Relaxed structures from a DFT study of the reaction GeCl4(g) → GeCl3* + Cl* (dissociative adsorption) at two neighbouring top atoms (bare Si and bare Si) on otherwise H-covered Si(111)

They can include metastable forms and reference structures, such as a clean host or a free molecule. Learned potentials proposed many of the starting structures, and made any amorphous part.

A slab (Cl4GeH16Si72), relaxed in r2SCAN+rVV10 with the first 27 atoms held:
93
Lattice="11.5311 0 0 -5.7655 9.9862 0 0 0 30" pbc="T T F"
H 0 0 6
H 3.844 0 6
H 7.687 0 6
H -1.922 3.329 6
H 1.922 3.329 6
H 5.765 3.329 6
H -3.844 6.657 6
H 0 6.657 6
H 3.844 6.657 6
Si 0 0 7.49
Si 3.844 0 7.49
Si 7.687 0 7.49
Si -1.922 3.329 7.49
Si 1.922 3.329 7.49
Si 5.765 3.329 7.49
Si -3.844 6.657 7.49
Si 0 6.657 7.49
Si 3.844 6.657 7.49
Si 0 2.219 8.275
Si 3.844 2.219 8.275
Si 7.687 2.219 8.275
Si -1.922 5.548 8.275
Si 1.922 5.548 8.275
Si 5.766 5.548 8.275
Si -3.844 8.877 8.275
Si 0 8.877 8.275
Si 3.844 8.877 8.275
Si 0 2.22 10.627
Si 3.844 2.219 10.625
Si 7.689 2.217 10.624
Si -1.92 5.547 10.625
Si 1.92 5.548 10.626
Si 5.765 5.546 10.621
Si -3.842 8.879 10.62
Si 0.002 8.877 10.624
Si 3.844 8.877 10.625
Si 1.922 1.11 11.412
Si 5.766 1.109 11.41
Si 9.611 1.109 11.416
Si 0 4.437 11.42
Si 3.843 4.439 11.409
Si 7.688 4.436 11.404
Si -1.921 7.768 11.405
Si 1.923 7.766 11.413
Si 5.77 7.767 11.398
Si 5.774 7.765 13.746
Si 1.922 1.109 13.767
Si 5.767 1.108 13.763
Si 9.613 1.108 13.772
Si -0.002 4.438 13.779
Si 3.842 4.441 13.763
Si 7.686 4.435 13.755
Si -1.922 7.77 13.756
Si 1.924 7.765 13.768
Si 5.764 3.329 14.541
Si -3.84 6.653 14.536
Si 3.855 6.662 14.54
Si -5.761 9.977 14.549
Si 3.845 0 14.55
Si 1.923 3.328 14.555
Si 9.603 3.328 14.558
Si -0.003 6.661 14.55
Si 1.924 9.984 14.551
Si 1.931 3.328 16.922
Si 5.763 3.329 16.889
Si 9.605 3.325 16.92
Si -3.834 6.648 16.885
Si -0.001 6.66 16.908
Si 3.865 6.668 16.896
Si -5.756 9.975 16.909
Si -1.917 9.985 16.904
Si 1.925 9.983 16.903
Si 0.005 2.211 17.591
Si 1.94 5.56 17.573
Si 3.853 2.215 17.675
Si 7.675 2.215 17.662
Si -1.918 5.546 17.675
Si 5.777 5.544 17.659
Si -3.831 8.86 17.659
Si 0.004 8.877 17.671
Si 3.848 8.88 17.674
H 3.872 2.217 19.17
H 7.629 2.21 19.155
H 5.783 5.544 19.155
H -1.938 5.564 19.169
H -3.819 8.82 19.153
H 0.003 8.881 19.166
H 3.847 8.875 19.17
Cl 1.115 4.344 20.619
Cl 1.247 0.921 21.112
Cl 9.732 2.554 21.147
Ge 0.25 2.707 21.667
Cl 0.433 2.999 23.757
